Relaxed structures from a DFT study of an O vacancy near the interface of amorphous HfO2 on amorphous Al2O3

They can include metastable forms and reference structures, such as a clean host or a free molecule. Learned potentials proposed many of the starting structures, and made any amorphous part.

A periodic cell (Al52Hf40O157, charge +2), relaxed in HSE06:
249
Lattice="11 0 0 0 11 0 0 0 23.3476" pbc="T T T"
Al 3.418 7.18 0.07
O 0.885 4.55 0.153
Hf 0.16 6.572 0.236
Hf 1.253 9.475 0.345
Hf 4.795 2.24 0.372
O 9.883 3.058 0.381
O 8.695 0.459 0.481
O 2.507 0.144 0.646
O 3.792 5.461 0.633
O 7.576 7.228 0.597
Hf 8.13 9 0.966
Hf 4.565 10.002 1.049
Hf 8.197 2.353 1.093
O 10.181 8.458 1.106
O 1.798 7.593 1.186
O 7.859 4.583 1.397
O 4.454 7.894 1.421
O 1.095 1.961 1.686
O 6.48 9.985 1.741
O 5.233 3.67 1.875
O 4.526 1.193 2.038
O 10.279 5.739 2.001
Hf 0.18 3.792 2.06
Hf 4.976 5.667 2.291
O 1.077 9.71 2.455
O 7.17 1.702 2.711
Hf 2.459 0.801 2.799
O 3.604 10.053 2.81
O 1.69 4.439 3.03
Hf 2.696 8.256 3.142
Hf 10.57 8.29 3.141
O 8.468 9.166 3.085
Hf 8.464 5.216 3.192
O 6.692 6.414 3.209
O 9.546 3.38 3.312
O 3.632 6.515 3.453
Hf 5.349 2.631 3.64
Hf 7.284 10.842 3.552
O 1.071 7.153 3.783
O 9.29 6.951 4.146
O 3.523 1.965 4.152
O 4.613 4.496 4.234
O 7.163 3.93 4.252
O 8.966 0.533 4.472
O 1.311 0.882 4.456
Hf 2.392 5.346 4.629
Hf 7.346 7.833 4.674
O 6.257 9.68 4.748
O 10.69 9.159 4.945
Hf 8.41 2.49 5.014
O 6.469 1.484 5.108
O 2.986 8.659 5.059
Hf 10.789 0.103 5.48
O 1.874 3.596 5.568
O 5.549 7.515 5.639
Hf 5.557 5.515 5.799
O 7.555 6.073 5.797
Hf 4.52 9.286 6.047
O 4.139 0.285 6.058
Hf 2.606 1.69 6.096
O 9.938 5.085 6.088
O 1.166 6.087 6.111
Hf 10.399 7.223 6.083
O 8.451 8.603 6.134
O 10.25 2.083 6.161
O 3.662 5.854 6.459
O 1.377 0.048 6.837
O 4.41 2.89 6.931
O 8.028 3.153 6.87
Hf 0.564 4.13 7.014
Hf 5.604 1.231 7.223
O 0.792 8.239 7.321
O 9.851 10.621 7.37
O 7.665 0.797 7.544
Hf 8.354 5.094 7.489
O 6.208 5.035 7.643
Hf 7.882 9.811 7.567
O 5.835 10.072 7.648
Hf 2.395 6.996 7.701
O 1.597 2.45 7.809
O 9.469 6.944 7.832
O 3.653 8.666 7.856
Hf 9.362 1.791 8.083
O 10 3.794 8.393
O 1.474 5.286 8.396
Hf 0.587 9.979 8.383
O 3.848 0.779 8.618
Hf 4.843 4.013 8.736
O 5.95 2.326 8.967
O 10.958 0.824 9.353
O 4.085 5.888 9.373
O 8.347 9.222 9.355
Hf 4.258 9.904 9.431
O 8.368 5.466 9.539
Hf 2.194 1.651 9.603
O 3.131 3.507 9.713
O 2.102 10.345 9.737
O 2.061 7.294 9.842
Hf 9.398 7.325 9.863
O 10.923 8.728 9.92
O 8.85 2.174 9.998
O 5.78 8.446 10.022
Hf 2.124 5.259 10.306
O 5.832 10.917 10.416
O 0.738 3.79 10.542
Hf 9.563 4.045 10.53
O 5.599 3.955 10.828
Hf 5.6 1.848 10.918
Hf 4.59 7.097 10.907
O 10.512 6.053 11.002
Hf 7.241 9.593 11.073
O 3.704 1.457 11.217
O 3.592 8.883 11.177
Hf 10.18 0.841 11.316
Hf 1.481 8.872 11.329
O 8.361 7.857 11.488
O 1.276 1.447 11.563
O 8.225 0.272 11.768
O 3.176 5.995 11.987
O 6.164 6.455 12.049
O 10.164 2.699 12.126
O 8.247 4.42 12.068
Al 6.516 4.703 12.099
O 10.985 10.108 12.114
Al 0.871 3.176 12.209
Al 2.73 1.2 12.715
O 6.477 2.078 12.725
Al 10.739 6.269 12.762
O 1.094 7.457 12.821
Al 7.502 7.308 12.985
O 6.846 9.071 13.006
O 0.669 4.786 13.072
O 2.134 10.45 13.216
Al 8.121 1.312 13.347
O 2.247 2.909 13.329
O 4.26 0.634 13.615
O 9.841 0.724 13.641
O 9.073 6.332 13.566
Al 2.716 6.626 13.612
O 6.585 4.554 13.887
Al 0.347 10.649 13.883
Al 8.377 4.527 13.994
O 3.552 8.192 13.974
Al 5.627 1.524 14.201
Al 3.589 10.016 14.249
O 8.64 2.79 14.306
O 7.018 0.448 14.539
O 4.381 5.842 14.459
Al 1.542 4.101 14.655
Al 6.84 9.673 14.68
O 0.895 1.193 14.848
Al 10.261 2.119 14.848
O 6.761 7.306 14.754
Al 4.89 7.505 14.996
Al 5.375 4.584 15.145
O 1.959 5.854 15.06
O 10.849 3.818 15.311
O 5.175 9.479 15.296
O 10.833 9.649 15.271
O 5.217 2.75 15.429
O 8.229 9.17 15.661
O 8.45 5.21 15.791
O 3.118 10.831 15.77
Al 8.23 7.288 15.887
Al 2.208 1.349 16.012
O 2.417 3.19 15.954
O 9.688 1.186 16.233
O 9.995 7.093 16.236
Al 10.291 5.204 16.419
Al 9.359 10.406 16.368
Al 0.062 8.467 16.577
O 4.262 7.305 16.655
Al 2.346 6.289 16.795
O 5.864 4.931 16.868
Al 4.345 10.261 16.996
Al 5.529 2.324 17.178
O 1.629 7.931 17.209
O 7.242 2.885 17.315
Al 7.64 4.721 17.333
O 0.784 5.517 17.325
O 5.401 0.628 17.45
Al 8.53 1.716 17.379
O 7.376 7.102 17.492
O 8.044 0.05 17.595
O 2.538 1.547 17.718
Al 2.578 3.387 17.739
O 10.349 9.738 17.713
Al 5.601 7.537 17.779
O 9.643 4.441 17.923
O 3.229 5.143 17.859
O 5.518 9.249 17.986
O 2.97 10.066 18.2
O 4.457 3.138 18.395
Al 4.919 4.94 18.43
Al 6.792 10.311 18.554
Al 2.115 8.679 18.739
O 9.19 2.102 18.93
O 1.245 3.553 18.924
Al 0.246 5.058 18.993
O 7.675 5.102 19.106
Al 2.713 0.511 19.229
O 5.294 6.533 19.161
Al 8.083 7.011 19.235
Al 10.677 10.437 19.34
O 7.757 8.997 19.397
Al 8.918 3.842 19.534
O 9.787 6.908 19.522
O 0.881 0.669 19.55
O 0.675 9.038 19.742
O 6.714 0.44 20.042
O 1.179 6.256 19.984
O 3.083 7.942 19.987
Al 8.267 1.276 20.163
Al 1.082 2.337 20.184
O 5.441 4.392 20.248
O 2.824 1.991 20.258
Al 4.043 3.205 20.38
O 10.365 4.181 20.491
Al 0.063 7.556 20.484
O 3.793 10.639 20.53
O 9.5 0.105 20.652
Al 2.772 6.325 20.797
O 8 2.88 20.866
Al 5.82 6.086 20.942
O 7.283 7.088 20.886
O 3.084 4.542 21.134
Al 7.324 8.823 21.084
Al 5.296 0.292 21.23
Al 4.037 8.896 21.159
O 5.146 2.227 21.399
Al 6.507 3.456 21.55
O 5.727 9.414 21.472
O 4.427 6.961 21.739
O 0.644 2.454 21.902
O 0.189 8.091 22.189
Al 10.545 3.902 22.286
O 6.632 5.069 22.277
O 8.452 9.397 22.326
O 2.06 6.364 22.448
Al 9.563 10.816 22.421
O 9.62 5.533 22.646
O 3.192 8.977 22.812
O 0.242 0.014 22.888
Al 2.617 4.578 22.904
O 5.14 0.352 23.009
O 6.756 2.622 23.186
O 2.94 2.805 23.244
Al 1.437 1.539 23.291
Al 7.952 5.648 23.292

A periodic cell (Al52Hf40O157, charge +2), relaxed in HSE06:
249
Lattice="11 0 0 0 11 0 0 0 23.3476" pbc="T T T"
O 6.82 2.577 0.008
O 0.851 4.602 0.104
Hf 0.022 6.668 0.152
O 9.822 3.05 0.401
O 2.446 0.415 0.468
Hf 4.845 2.258 0.476
O 3.74 5.568 0.542
O 7.412 7.262 0.596
Hf 1.335 9.744 0.565
Hf 4.591 9.999 0.944
O 10.123 8.373 1.041
Hf 8.109 9.045 0.997
O 1.732 7.741 1.107
O 4.467 7.84 1.347
Hf 8.255 2.342 1.361
O 8.459 0.344 1.474
O 7.669 4.75 1.509
O 1.157 2.137 1.695
O 6.371 9.799 1.777
O 10.257 5.79 1.929
O 4.5 1.102 2.038
O 5.108 3.766 1.991
Hf 5.228 5.83 1.955
Hf 0.151 3.924 2.074
O 3.19 9.943 2.354
O 0.714 10.095 2.437
Hf 2.347 0.838 2.8
O 7.051 1.9 2.976
Hf 2.881 8.025 3.048
O 1.605 4.533 3.134
Hf 10.627 8.416 3.124
O 8.505 9.118 3.08
O 9.437 3.386 3.187
Hf 8.438 5.311 3.284
O 6.708 6.512 3.315
Hf 7.42 10.917 3.335
O 3.877 6.303 3.359
O 1.172 7.293 3.679
Hf 5.258 2.694 3.804
O 9.387 7.001 4.15
O 3.468 1.895 4.152
O 7.181 4.113 4.404
O 8.9 0.586 4.548
O 1.254 0.946 4.473
O 4.537 4.32 4.68
Hf 2.584 5.207 4.72
Hf 7.431 7.979 4.694
O 6.367 9.822 4.684
O 3.227 8.79 4.799
O 10.728 9.19 4.964
Hf 8.305 2.542 5.109
O 6.361 1.765 5.367
Hf 10.751 0.145 5.485
O 1.903 3.556 5.619
O 5.667 7.636 5.684
Hf 5.679 5.619 5.79
O 7.665 6.197 5.857
Hf 4.612 9.355 6.023
O 4.157 0.326 6.093
O 9.974 5.092 6.085
O 1.243 6.091 6.056
Hf 10.449 7.228 6.08
Hf 2.597 1.663 6.172
O 10.231 2.129 6.172
O 8.54 8.665 6.18
O 3.747 6.004 6.463
O 1.377 0.048 6.828
O 8.072 3.207 6.969
Hf 0.566 4.144 7.024
O 4.29 2.863 7.102
Hf 5.605 1.27 7.292
O 0.849 8.253 7.301
O 9.873 10.669 7.399
Hf 8.389 5.145 7.517
O 7.693 0.847 7.591
O 6.225 5.05 7.619
Hf 7.909 9.864 7.587
Hf 2.443 7.01 7.708
O 5.864 10.115 7.662
O 3.658 8.721 7.801
O 1.544 2.441 7.852
O 9.56 6.943 7.856
Hf 9.402 1.824 8.107
O 10.037 3.84 8.434
O 1.491 5.308 8.389
Hf 0.603 9.979 8.384
O 3.83 0.775 8.67
Hf 4.845 4.03 8.745
O 5.976 2.363 9.014
O 10.977 0.821 9.384
O 4.088 5.905 9.363
O 8.354 9.226 9.364
Hf 4.252 9.903 9.429
Hf 2.187 1.668 9.639
O 8.37 5.495 9.561
O 3.131 3.524 9.736
O 2.102 10.332 9.752
O 2.106 7.312 9.862
Hf 9.413 7.339 9.875
O 10.945 8.716 9.909
O 8.878 2.189 10.025
O 5.776 8.441 10.015
Hf 2.124 5.259 10.305
O 5.823 10.921 10.424
O 0.749 3.785 10.563
Hf 9.571 4.06 10.551
Hf 5.588 1.854 10.943
O 5.565 3.957 10.871
Hf 4.578 7.105 10.912
O 10.523 6.056 11.019
Hf 7.23 9.589 11.072
O 3.694 1.474 11.246
O 3.607 8.899 11.203
Hf 10.177 0.852 11.323
Hf 1.494 8.873 11.33
O 8.371 7.865 11.503
O 1.271 1.444 11.596
O 8.226 0.258 11.772
O 3.176 5.981 11.99
O 8.229 4.41 12.076
Al 6.497 4.707 12.115
O 6.156 6.454 12.055
O 10.989 10.106 12.091
O 10.167 2.708 12.154
Al 0.874 3.175 12.231
Al 2.73 1.186 12.734
O 6.476 2.038 12.746
Al 10.736 6.266 12.782
O 1.095 7.451 12.837
Al 7.497 7.298 12.978
O 6.816 9.052 12.998
O 0.675 4.786 13.087
O 2.139 10.424 13.212
Al 8.114 1.275 13.355
O 2.244 2.893 13.359
O 4.264 0.599 13.616
O 9.842 0.698 13.646
O 9.059 6.312 13.577
Al 2.694 6.602 13.608
Al 0.356 10.627 13.849
O 6.571 4.515 13.896
Al 8.364 4.481 13.983
O 3.553 8.155 13.984
Al 5.632 1.475 14.215
Al 3.592 9.983 14.245
O 8.628 2.748 14.317
O 4.37 5.785 14.471
O 7.024 0.398 14.553
Al 1.542 4.074 14.664
O 6.744 7.267 14.74
Al 6.829 9.622 14.676
O 0.896 1.152 14.866
Al 10.252 2.076 14.857
Al 4.883 7.446 14.995
O 1.956 5.822 15.062
Al 5.362 4.525 15.153
O 10.825 9.574 15.172
O 10.848 3.765 15.296
O 5.17 9.447 15.31
O 5.218 2.69 15.45
O 8.233 9.097 15.621
O 8.442 5.144 15.789
O 3.133 10.818 15.764
Al 8.226 7.208 15.857
Al 2.223 1.332 16.012
O 2.418 3.175 15.975
O 9.681 1.127 16.243
O 10.004 7.013 16.177
Al 9.357 10.338 16.292
Al 10.275 5.128 16.4
Al 0.078 8.386 16.457
O 4.268 7.244 16.659
Al 2.344 6.217 16.79
O 5.871 4.832 16.878
Al 4.366 10.237 16.98
O 1.635 7.869 17.142
Al 5.536 2.285 17.206
Al 7.653 4.603 17.322
O 0.775 5.427 17.302
Al 8.541 1.601 17.436
O 7.266 2.783 17.352
O 5.414 0.59 17.492
O 7.354 7.034 17.457
O 10.4 9.667 17.583
O 8.063 10.927 17.591
O 2.579 1.528 17.72
Al 2.589 3.36 17.762
Al 5.604 7.5 17.769
O 9.629 4.284 17.895
O 3.237 5.113 17.896
O 5.505 9.208 17.983
O 2.972 10.052 18.171
O 4.471 3.104 18.432
Al 4.946 4.896 18.453
Al 2.137 8.643 18.645
Al 6.801 10.235 18.572
O 1.229 3.485 18.934
Al 0.192 4.958 18.947
O 9.218 1.953 19.003
O 7.655 4.981 19.094
Al 10.77 10.401 19.139
Al 2.771 0.503 19.218
O 5.341 6.499 19.168
Al 7.997 6.893 19.211
O 9.729 6.746 19.264
O 7.657 8.84 19.42
O 0.935 0.624 19.534
Al 8.892 3.713 19.542
O 0.673 8.959 19.626
O 1.148 6.198 19.884
O 3.075 7.937 19.927
O 6.782 0.34 20.092
Al 1.103 2.281 20.203
Al 10.963 7.444 20.198
Al 8.38 1.085 20.28
O 2.846 1.978 20.301
O 5.447 4.367 20.291
Al 4.058 3.206 20.441
O 9.56 10.721 20.429
O 10.32 4.148 20.496
O 3.856 10.646 20.479
Al 2.717 6.342 20.723
O 8.034 2.743 20.936
O 7.289 6.967 20.946
Al 5.769 6.032 20.985
O 3.046 4.588 21.105
Al 7.222 8.715 21.112
Al 4.007 8.907 21.116
Al 5.337 0.285 21.24
O 5.183 2.221 21.454
O 5.677 9.37 21.525
Al 6.567 3.375 21.655
O 4.371 6.972 21.701
O 10.614 8.014 21.837
O 0.643 2.447 21.922
Al 9.962 9.707 21.855
Al 10.472 3.886 22.299
O 8.289 9.454 22.342
O 6.539 5.009 22.377
O 1.934 6.511 22.355
O 9.525 5.502 22.663
O 3.218 9.061 22.786
O 0.052 10.618 22.784
Al 2.586 4.695 22.86
O 5.209 0.381 23.01
O 3.047 2.982 23.232
Al 1.612 1.892 23.315
Al 7.88 5.68 23.329
Al 3.331 7.269 23.336

A periodic cell (Al52Hf40O157, charge +1, net moment 1 μB), relaxed in HSE06:
249
Lattice="11 0 0 0 11 0 0 0 23.3476" pbc="T T T"
Al 3.348 7.189 0.009
O 0.782 4.545 0.167
Hf 0.073 6.577 0.28
Hf 1.231 9.536 0.291
Hf 4.703 2.284 0.406
O 2.468 0.197 0.536
O 9.688 3.087 0.454
O 3.792 5.476 0.522
O 7.17 7.283 0.602
O 8.782 0.051 0.792
Hf 8.168 1.947 0.858
Hf 8.058 8.98 1.034
Hf 4.535 10.025 0.99
O 1.773 7.653 1.157
O 10.006 8.223 1.174
O 4.463 7.857 1.334
O 7.486 4.96 1.552
O 1.012 1.956 1.668
O 6.397 9.975 1.8
O 5.097 3.736 1.926
Hf 5.349 5.816 1.861
O 4.449 1.148 2.001
O 10.174 5.618 2.008
Hf 0.11 3.785 2.144
O 0.858 9.919 2.299
O 7.171 1.72 2.595
Hf 2.358 0.735 2.748
O 3.433 9.94 2.656
O 1.638 4.441 3.074
Hf 2.885 7.998 3.062
Hf 10.64 8.445 3.148
O 8.433 9.192 3.145
Hf 8.447 5.27 3.294
O 3.885 6.271 3.303
O 9.55 3.475 3.499
O 6.618 6.468 3.452
Hf 5.3 2.642 3.647
Hf 7.268 10.896 3.561
O 1.128 7.266 3.669
O 3.501 1.829 4.129
O 9.38 7.012 4.134
O 7.09 3.939 4.305
O 1.276 0.851 4.443
O 8.971 0.563 4.469
O 4.526 4.225 4.598
Hf 2.627 5.144 4.638
Hf 7.453 7.905 4.728
O 6.301 9.704 4.795
O 6.478 1.463 5.047
Hf 8.412 2.512 5.024
O 3.206 8.494 4.955
O 10.743 9.182 5.002
Hf 10.777 0.124 5.501
O 1.916 3.5 5.574
Hf 5.716 5.527 5.675
O 7.742 6.027 5.731
O 5.755 7.549 5.856
O 1.318 6.05 6.03
O 4.173 0.226 6.085
Hf 2.638 1.612 6.094
O 10.053 5.082 6.111
Hf 10.518 7.181 6.07
Hf 4.595 9.23 6.072
O 10.285 2.086 6.179
O 8.551 8.601 6.214
O 3.805 5.849 6.471
O 1.406 0.009 6.83
O 8.092 3.155 6.882
O 4.369 2.787 6.992
Hf 0.626 4.098 7.007
Hf 5.615 1.19 7.244
O 0.891 8.197 7.312
O 9.883 10.63 7.413
O 7.696 0.801 7.502
O 6.282 4.99 7.536
Hf 8.434 5.095 7.48
Hf 7.914 9.814 7.594
Hf 2.509 6.936 7.665
O 5.869 10.069 7.706
O 1.611 2.404 7.823
O 9.575 6.916 7.842
O 3.68 8.657 7.866
Hf 9.396 1.787 8.085
O 10.053 3.79 8.406
O 1.511 5.284 8.384
Hf 0.629 9.934 8.373
Hf 4.883 4.011 8.649
O 3.881 0.753 8.664
O 5.988 2.328 8.951
O 4.126 5.872 9.331
O 10.992 0.803 9.37
O 8.377 9.218 9.379
Hf 4.279 9.891 9.45
O 8.38 5.463 9.527
Hf 2.208 1.635 9.615
O 3.183 3.486 9.678
O 2.118 10.323 9.743
O 2.169 7.269 9.889
Hf 9.413 7.31 9.864
O 10.97 8.68 9.915
O 8.867 2.165 9.991
O 5.787 8.437 10.04
Hf 2.186 5.217 10.287
O 5.842 10.919 10.446
Hf 9.578 4.04 10.529
O 0.778 3.786 10.561
O 5.612 3.962 10.803
Hf 5.585 1.867 10.899
Hf 4.561 7.096 10.892
O 10.502 6.034 11.015
Hf 7.25 9.586 11.087
O 3.698 1.47 11.243
O 3.609 8.898 11.219
Hf 10.195 0.829 11.31
Hf 1.499 8.854 11.342
O 8.366 7.844 11.496
O 1.278 1.438 11.583
O 8.245 0.26 11.772
O 3.194 5.948 12.003
O 6.148 6.459 12.042
O 10.163 2.691 12.111
O 8.243 4.415 12.056
Al 6.513 4.711 12.077
O 10.989 10.096 12.117
Al 0.868 3.167 12.229
Al 2.729 1.195 12.737
O 6.468 2.065 12.708
Al 10.734 6.252 12.772
O 1.1 7.431 12.824
Al 7.49 7.3 12.985
O 6.846 9.066 13.012
O 0.64 4.763 13.105
O 2.123 10.455 13.245
Al 8.12 1.308 13.336
O 2.233 2.896 13.362
O 4.255 0.628 13.632
O 9.063 6.314 13.571
Al 2.725 6.601 13.626
O 9.832 0.722 13.667
O 6.571 4.553 13.869
Al 0.335 10.651 13.894
Al 8.363 4.522 13.987
O 3.534 8.185 13.994
Al 5.626 1.525 14.197
O 8.63 2.787 14.296
Al 3.581 10.014 14.271
O 7.015 0.448 14.53
O 4.366 5.842 14.473
Al 1.511 4.089 14.679
O 6.744 7.289 14.75
Al 6.827 9.68 14.68
O 0.863 1.19 14.891
Al 10.226 2.106 14.899
Al 4.879 7.508 15.012
Al 5.368 4.582 15.138
O 1.941 5.84 15.074
O 10.823 3.804 15.345
O 5.166 9.481 15.301
O 10.806 9.641 15.262
O 5.216 2.755 15.422
O 8.211 9.163 15.652
O 8.417 5.191 15.801
O 3.103 10.843 15.785
Al 8.196 7.286 15.896
Al 2.185 1.354 16.037
O 2.395 3.197 15.982
O 9.961 7.077 16.235
O 9.648 1.2 16.3
Al 10.244 5.184 16.437
Al 9.32 10.407 16.379
Al 0.025 8.457 16.56
O 4.264 7.311 16.669
Al 2.288 6.276 16.809
O 5.836 4.893 16.875
Al 4.319 10.297 17.025
Al 5.507 2.358 17.189
O 1.598 7.927 17.188
Al 7.616 4.687 17.341
O 0.731 5.511 17.347
O 7.234 2.863 17.361
O 5.351 0.672 17.454
Al 8.51 1.679 17.508
O 7.337 7.126 17.488
O 8.006 0.009 17.599
O 2.489 1.559 17.744
O 10.325 9.714 17.698
Al 2.525 3.397 17.771
Al 5.582 7.583 17.796
O 9.592 4.407 17.944
O 3.182 5.162 17.89
O 5.481 9.293 18.016
O 2.923 10.081 18.206
O 4.408 3.156 18.412
Al 4.886 4.963 18.437
Al 6.786 10.313 18.62
Al 2.074 8.68 18.717
O 1.17 3.557 18.949
Al 0.171 5.066 19.023
O 9.137 2.071 19.075
O 7.622 5.119 19.095
Al 2.664 0.523 19.248
O 5.279 6.559 19.163
Al 8.018 7.004 19.252
Al 10.649 10.407 19.327
O 7.658 8.938 19.432
O 9.726 6.92 19.532
O 0.836 0.661 19.559
Al 8.842 3.847 19.574
O 0.655 9.021 19.735
O 1.115 6.276 19.979
O 3.046 7.944 19.956
O 6.703 0.459 20.081
Al 1.005 2.329 20.2
O 2.752 2.006 20.285
O 5.378 4.423 20.261
Al 8.277 1.276 20.424
Al 3.977 3.223 20.384
O 10.277 4.247 20.535
Al 0.001 7.571 20.499
O 3.769 10.666 20.526
O 9.459 10.912 20.576
Al 2.7 6.334 20.781
O 7.911 2.985 20.904
O 7.244 7.044 20.94
Al 5.741 6.102 20.952
O 3.007 4.559 21.118
Al 7.256 8.785 21.129
Al 3.992 8.913 21.125
Al 5.275 0.32 21.234
O 5.073 2.258 21.415
O 5.668 9.415 21.487
Al 6.413 3.495 21.593
O 4.348 6.987 21.707
O 0.52 2.476 21.911
O 0.109 8.103 22.214
Al 10.412 3.917 22.333
O 6.468 5.103 22.357
O 1.971 6.37 22.437
O 8.363 9.339 22.374
Al 9.453 10.784 22.394
O 9.482 5.575 22.716
O 0.156 0.023 22.84
O 3.161 8.999 22.78
Al 2.531 4.596 22.892
O 5.17 0.399 23.014
O 6.658 2.684 23.238
O 2.851 2.833 23.233
Al 1.361 1.569 23.269
Al 7.811 5.751 23.315

A periodic cell (Al52Hf40O157, charge +1, net moment 1 μB), relaxed in HSE06:
249
Lattice="11 0 0 0 11 0 0 0 23.3476" pbc="T T T"
Al 3.264 7.305 0.009
O 0.759 4.601 0.109
Hf 10.932 6.642 0.181
O 2.442 0.478 0.44
Hf 4.785 2.303 0.441
O 9.731 3.023 0.503
O 3.693 5.624 0.563
O 6.994 7.242 0.62
Hf 1.342 9.798 0.594
Hf 8.223 1.817 0.832
Hf 4.554 10.054 0.982
O 1.624 7.784 1.121
O 9.896 8.194 1.116
Hf 7.964 8.958 1.106
O 4.383 7.91 1.361
O 8.508 10.962 1.429
O 7.466 4.999 1.587
O 1.115 2.142 1.717
Hf 5.347 5.904 1.845
O 5.079 3.788 1.92
O 6.258 9.823 1.941
O 4.466 1.124 2.01
O 10.181 5.715 1.955
Hf 0.081 3.905 2.169
O 3.085 9.98 2.351
O 0.579 10.102 2.411
O 7.115 1.815 2.579
Hf 2.404 0.92 2.801
O 1.612 4.532 3.112
Hf 2.886 8.011 3.05
Hf 10.603 8.431 3.119
O 8.426 9.081 3.181
Hf 8.408 5.308 3.323
O 3.898 6.308 3.328
Hf 7.397 10.951 3.437
O 9.573 3.561 3.53
O 6.604 6.511 3.483
Hf 5.386 2.717 3.667
O 1.158 7.325 3.692
O 3.568 1.913 4.145
O 9.411 6.99 4.163
O 7.117 3.985 4.328
O 9.037 0.615 4.445
O 1.35 0.928 4.49
O 4.568 4.28 4.628
Hf 2.658 5.167 4.664
Hf 7.482 7.956 4.755
O 3.337 8.76 4.787
O 6.449 9.801 4.838
O 10.74 9.176 4.989
O 6.536 1.55 5.077
Hf 8.462 2.548 5.051
Hf 10.826 0.12 5.473
O 1.958 3.526 5.604
Hf 5.731 5.591 5.695
O 7.754 6.056 5.755
O 5.777 7.615 5.871
O 1.333 6.064 6.043
O 4.237 0.305 6.081
O 10.063 5.083 6.119
Hf 10.531 7.194 6.072
Hf 4.679 9.318 6.056
Hf 2.679 1.651 6.151
O 10.316 2.1 6.18
O 8.608 8.57 6.258
O 3.813 5.956 6.442
O 1.443 0.02 6.831
O 8.112 3.176 6.905
O 4.404 2.834 7.022
Hf 0.641 4.127 7.014
Hf 5.694 1.251 7.211
O 0.925 8.216 7.305
O 9.922 10.634 7.383
O 7.757 0.821 7.491
Hf 8.448 5.111 7.492
O 6.287 5.022 7.551
Hf 7.945 9.834 7.58
Hf 2.532 6.963 7.692
O 5.901 10.133 7.716
O 1.617 2.423 7.84
O 3.697 8.707 7.82
O 9.628 6.898 7.863
Hf 9.451 1.792 8.085
O 10.079 3.801 8.418
O 1.519 5.311 8.399
Hf 0.654 9.944 8.368
O 3.876 0.786 8.664
Hf 4.926 4.018 8.686
O 6.031 2.323 8.963
O 4.139 5.878 9.323
O 0.003 0.8 9.368
O 8.396 9.225 9.367
Hf 4.283 9.919 9.429
O 8.391 5.466 9.538
Hf 2.219 1.65 9.63
O 3.204 3.498 9.685
O 2.132 10.332 9.745
O 2.235 7.288 9.909
Hf 9.442 7.313 9.867
O 0.004 8.669 9.908
O 8.893 2.161 9.99
O 5.787 8.438 10.015
Hf 2.201 5.208 10.293
Hf 9.59 4.038 10.529
O 5.84 10.912 10.452
O 0.805 3.763 10.561
O 5.618 3.951 10.806
Hf 5.594 1.854 10.905
Hf 4.544 7.123 10.882
O 10.525 6.021 11.014
Hf 7.249 9.57 11.071
O 3.629 8.934 11.23
Hf 10.189 0.831 11.302
O 3.704 1.477 11.256
Hf 1.518 8.868 11.353
O 8.379 7.84 11.493
O 1.28 1.421 11.591
O 8.241 0.249 11.76
O 8.236 4.393 12.044
O 3.208 5.933 12.004
O 6.144 6.462 12.025
O 10.169 2.687 12.116
Al 6.511 4.721 12.067
O 10.984 10.092 12.097
Al 0.874 3.15 12.232
Al 2.732 1.172 12.739
O 6.459 2.029 12.718
Al 10.742 6.237 12.774
O 1.107 7.419 12.822
Al 7.49 7.286 12.974
O 6.837 9.046 12.999
O 0.653 4.748 13.101
O 2.119 10.424 13.228
Al 8.106 1.276 13.334
O 2.227 2.864 13.377
O 4.245 0.595 13.644
O 9.06 6.28 13.562
Al 2.724 6.571 13.624
O 9.821 0.698 13.664
O 6.566 4.541 13.853
Al 0.328 10.63 13.868
Al 8.356 4.485 13.963
O 3.531 8.154 13.998
Al 5.621 1.484 14.208
O 8.612 2.754 14.293
Al 3.57 9.98 14.271
O 7.014 0.407 14.531
O 4.358 5.812 14.487
Al 1.506 4.048 14.678
O 6.734 7.257 14.736
Al 6.815 9.64 14.67
O 0.844 1.146 14.907
Al 10.203 2.064 14.908
Al 4.875 7.476 15.02
Al 5.369 4.55 15.126
O 1.933 5.8 15.067
O 10.787 9.578 15.186
O 10.811 3.757 15.32
O 5.16 9.452 15.307
O 5.218 2.737 15.405
O 8.202 9.107 15.63
O 8.398 5.133 15.801
O 3.076 10.791 15.784
Al 8.177 7.229 15.89
Al 2.178 1.313 16.043
O 2.384 3.16 15.992
O 9.951 7.014 16.192
O 9.61 1.149 16.308
Al 9.305 10.353 16.325
Al 10.21 5.11 16.416
Al 0.023 8.393 16.471
O 4.283 7.29 16.682
Al 2.245 6.205 16.801
O 5.838 4.801 16.88
Al 4.335 10.277 17.011
O 1.591 7.872 17.138
Al 5.491 2.353 17.181
Al 7.623 4.559 17.33
O 0.693 5.433 17.323
O 5.304 0.679 17.388
O 7.24 2.762 17.403
O 7.309 7.081 17.479
Al 8.505 1.568 17.578
O 10.354 9.665 17.604
O 8.017 10.891 17.622
O 2.471 1.525 17.753
Al 2.521 3.357 17.782
Al 5.581 7.572 17.81
O 9.567 4.234 17.912
O 3.169 5.137 17.891
O 5.5 9.286 18.041
O 2.933 10.064 18.201
O 4.385 3.132 18.424
Al 4.88 4.931 18.437
Al 2.086 8.651 18.646
Al 6.86 10.186 18.697
O 1.152 3.501 18.949
Al 0.112 4.976 18.983
O 7.603 4.998 19.077
O 9.167 1.899 19.161
O 5.292 6.529 19.176
Al 7.949 6.853 19.238
Al 10.691 10.375 19.193
Al 2.687 0.514 19.254
O 9.69 6.695 19.284
O 7.637 8.77 19.497
O 0.851 0.612 19.576
Al 8.823 3.707 19.576
O 0.624 8.935 19.629
O 1.095 6.204 19.903
O 3.019 7.953 19.933
O 6.762 0.353 20.127
Al 0.984 2.289 20.219
Al 10.903 7.443 20.224
O 2.735 2.006 20.316
O 5.357 4.394 20.271
Al 3.95 3.23 20.432
O 10.258 4.155 20.537
O 9.485 10.607 20.472
O 3.793 10.681 20.515
Al 8.36 1.107 20.587
Al 2.649 6.369 20.751
O 7.904 2.893 20.916
Al 5.659 6.054 20.996
O 7.232 6.903 20.994
O 2.983 4.621 21.13
Al 3.939 8.935 21.125
Al 5.308 0.295 21.245
Al 7.158 8.648 21.183
O 5.066 2.236 21.437
O 5.62 9.364 21.494
Al 6.422 3.444 21.604
O 4.288 7.008 21.709
O 10.534 7.976 21.866
Al 9.855 9.664 21.936
O 0.54 2.436 21.957
Al 10.368 3.878 22.355
O 6.343 5.039 22.415
O 1.867 6.531 22.386
O 8.207 9.303 22.441
O 9.381 5.492 22.722
O 3.166 9.094 22.799
O 10.984 10.556 22.839
Al 2.52 4.748 22.897
O 5.26 0.389 23.028
O 2.978 3.039 23.246
Al 1.564 1.945 23.331
O 6.704 2.665 23.265
Al 7.715 5.726 23.319
